Relaxed surfaces of Cu6PtO8 (Immm)

Miller indices refer to the conventional cell with roughly a = 5.7 Å, b = 5.8 Å, c = 10.3 Å. A slab's termination, or an adsorbate's site, needn't be the most stable one. Unless it was free, the lattice is the bulk crystal's, which may come from another functional.

A (011) slab (18 Cu, 24 O and 3 Pt atoms, net moment 0.3 μB), relaxed in r2SCAN with the first 15 atoms held:
45
Lattice="5.6498 0 0 2.8249 5.9347 0 0 0 28.2488" pbc="T T F"
O 5.65 1.036 12.205
O 2.825 1.011 12.297
Pt 2.825 2.892 12.842
Cu 5.65 2.892 12.842
Cu 4.237 5.859 12.842
Cu 7.062 5.859 12.842
O 2.825 4.772 13.388
O 5.65 4.748 13.48
O 2.825 2.396 14.737
O 5.65 2.487 14.763
Cu 1.412 1.37 15.39
Cu 4.237 1.37 15.39
Cu 5.65 4.338 15.39
O 2.825 0.254 16.017
O 5.65 0.345 16.044
O 2.825 4.308 7.22
O 5.65 4.237 7.252
O 2.825 1.958 7.612
Cu 4.243 3.133 7.643
Cu 7.057 3.133 7.643
Cu 5.65 0.099 7.809
Pt 2.825 0.118 7.87
O 5.65 1.934 8.273
O 5.65 5.465 9.691
O 2.825 5.585 9.765
Cu 5.65 1.491 10.284
Cu 4.224 4.42 10.325
Cu 7.076 4.42 10.325
O 5.65 3.3 10.913
O 2.825 3.351 10.933
O 5.65 3.962 17.312
O 2.825 3.932 17.394
Cu 1.409 2.837 17.899
Cu 4.241 2.837 17.899
Cu 5.65 5.788 17.935
Pt 2.825 5.803 17.954
O 2.825 1.706 18.446
O 5.65 1.752 18.449
O 2.825 5.386 19.886
O 5.65 5.504 19.959
Cu 2.825 1.441 20.36
Cu 4.245 4.322 20.474
Cu 7.055 4.322 20.474
O 2.825 3.181 20.941
O 5.65 3.353 21.046

A (101) slab (18 Cu, 24 O and 3 Pt atoms, net moment 2.3 μB), relaxed in r2SCAN with the first 15 atoms held:
45
Lattice="5.8587 0 0 -2.9294 5.8838 0 0 0 27.8901" pbc="T T F"
O 1.527 0.617 12.066
O 4.332 0.617 12.066
Pt 2.929 1.815 12.722
Cu -1.465 4.757 12.722
Cu 1.465 4.757 12.722
O 1.527 3.013 13.378
O 4.332 3.013 13.378
O -1.47 5.202 14.576
O 1.47 5.202 14.576
Cu 0 0.459 15.2
Cu 2.929 0.459 15.2
Cu -1.465 3.401 15.2
Cu 1.465 3.401 15.2
O 1.459 1.599 15.824
O 4.4 1.599 15.824
O -1.583 3.32 7.149
O 1.583 3.32 7.149
Cu 1.398 1.7 7.821
Cu 4.46 1.7 7.821
Pt 2.929 4.491 7.759
O -1.586 5.8 8.384
O 1.586 5.8 8.384
O 1.459 2.047 9.751
O 4.4 2.047 9.751
Cu 1.463 0.245 10.23
Cu 4.396 0.245 10.23
Cu 0 3.181 10.316
Cu 2.929 3.194 10.282
O -1.46 4.349 10.852
O 1.46 4.349 10.852
O -1.408 3.763 17.016
O 1.408 3.763 17.016
Pt 0 4.969 17.617
Cu 1.465 2.032 17.718
Cu 4.393 2.032 17.718
O 1.504 0.265 18.221
O 4.354 0.265 18.221
O 1.461 2.395 19.666
O 4.398 2.395 19.666
Cu 1.456 0.53 20.097
Cu 4.403 0.53 20.097
Cu 0 3.615 20.178
Cu 2.929 3.6 20.184
O -1.475 4.706 20.708
O 1.475 4.706 20.708

A (112) slab (24 Cu, 32 O and 4 Pt atoms, net moment 0.1 μB), relaxed in r2SCAN with the first 30 atoms held:
60
Lattice="6.5727 0 0 0.1829 8.1371 0 0 0 25.4941" pbc="T T F"
O 1.232 4.994 10.304
O 1.168 0.885 10.376
Cu 2.839 1.898 10.385
Cu 6.125 1.898 10.385
O 4.51 2.911 10.394
Pt 2.93 5.966 10.385
Cu 6.217 5.966 10.385
O 4.628 6.938 10.466
O 3.209 0.839 11.985
O 6.444 2.827 11.969
Cu 4.911 3.886 11.982
O 3.378 4.946 11.995
O 6.613 6.934 11.98
Cu 1.716 7.955 11.982
Cu 5.003 7.955 11.982
O 5.194 0.835 13.499
Pt 0.319 1.807 13.579
Cu 3.606 1.807 13.579
O 5.312 4.862 13.571
Cu 0.411 5.875 13.579
Cu 3.697 5.875 13.579
O 2.082 6.888 13.588
O 2.017 2.778 13.66
O 0.767 0.787 15.19
O 4.002 2.774 15.174
Cu 2.391 3.795 15.177
Cu 5.678 3.795 15.177
O 0.781 4.816 15.179
O 4.016 6.804 15.164
Cu 2.483 7.864 15.177
O 3.669 1.52 6.425
Cu 2.116 2.178 7.026
Pt 5.299 1.871 7.213
O 3.84 5.159 7.198
O 0.403 2.88 7.252
Cu 2.236 6.027 7.294
O 0.548 6.88 7.28
Cu 5.488 6.021 7.361
O 5.794 0.928 8.789
O 2.473 2.94 8.788
Cu 0.858 3.915 8.795
Cu 4.112 3.98 8.758
O 2.553 7.092 8.838
Cu 0.953 7.996 8.776
O 5.804 4.895 8.888
O 2.685 0.788 16.688
Cu 4.371 1.652 16.7
O 6.018 2.66 16.653
O 2.761 4.804 16.708
Cu 0.986 1.628 16.843
Pt 4.495 5.707 16.839
Cu 1.188 5.818 16.803
O 6.143 6.712 16.903
O 1.603 6.997 18.217
Cu 3.284 7.737 18.163
Cu 6.572 8.037 18.213
O 4.678 0.571 18.251
O 5.03 4.682 18.368
Cu 5.996 3.156 18.478
O 0.544 1.638 18.698

A (110) slab (18 Cu, 24 O and 3 Pt atoms, net moment 2.6 μB), relaxed in r2SCAN with the first 19 atoms held:
45
Lattice="6.5727 0 0 -1.5333 6.3914 0 0 0 26.3815" pbc="T T F"
O 5.405 4.755 11.138
O 3.363 6.365 11.138
O 2.912 1.487 11.177
O 0.767 3.179 11.177
Pt 1.214 1.54 12.151
Cu 4.5 1.54 12.151
Cu 0.447 4.736 12.151
Cu 3.734 4.736 12.151
O 6.089 1.593 13.124
O 0.128 6.293 13.124
O 4.104 3.106 13.163
O 2.063 4.716 13.163
Cu 2.428 3.08 14.184
Cu 5.715 3.08 14.184
Cu 1.662 6.275 14.184
O 2.794 1.444 15.205
O 0.752 3.053 15.205
O 5.34 4.567 15.244
O 3.195 6.258 15.244
O 5.456 4.57 7.195
O 3.171 6.372 7.195
Pt 3.767 4.778 7.975
Cu 4.61 1.478 8.138
Cu 0.361 4.828 8.138
O 4.055 3.065 9.038
O 2.034 4.658 9.038
O 6.134 1.608 9.219
O 0.132 6.34 9.219
Cu 0.015 0.018 10.119
Cu 2.421 3.071 10.064
Cu 5.706 3.156 10.118
Cu 1.738 6.285 10.118
Cu 1.167 1.48 16.231
Pt 3.611 4.58 16.173
Cu 4.442 1.409 16.255
Cu 0.334 4.648 16.255
O 3.998 2.942 17.159
O 1.928 4.574 17.159
O 6.123 1.49 17.282
O 0.02 6.302 17.282
Cu 5.587 3.151 18.164
Cu 1.761 6.168 18.164
Cu 4.912 6.23 18.189
O 5.431 4.696 18.995
O 3.299 6.377 18.995
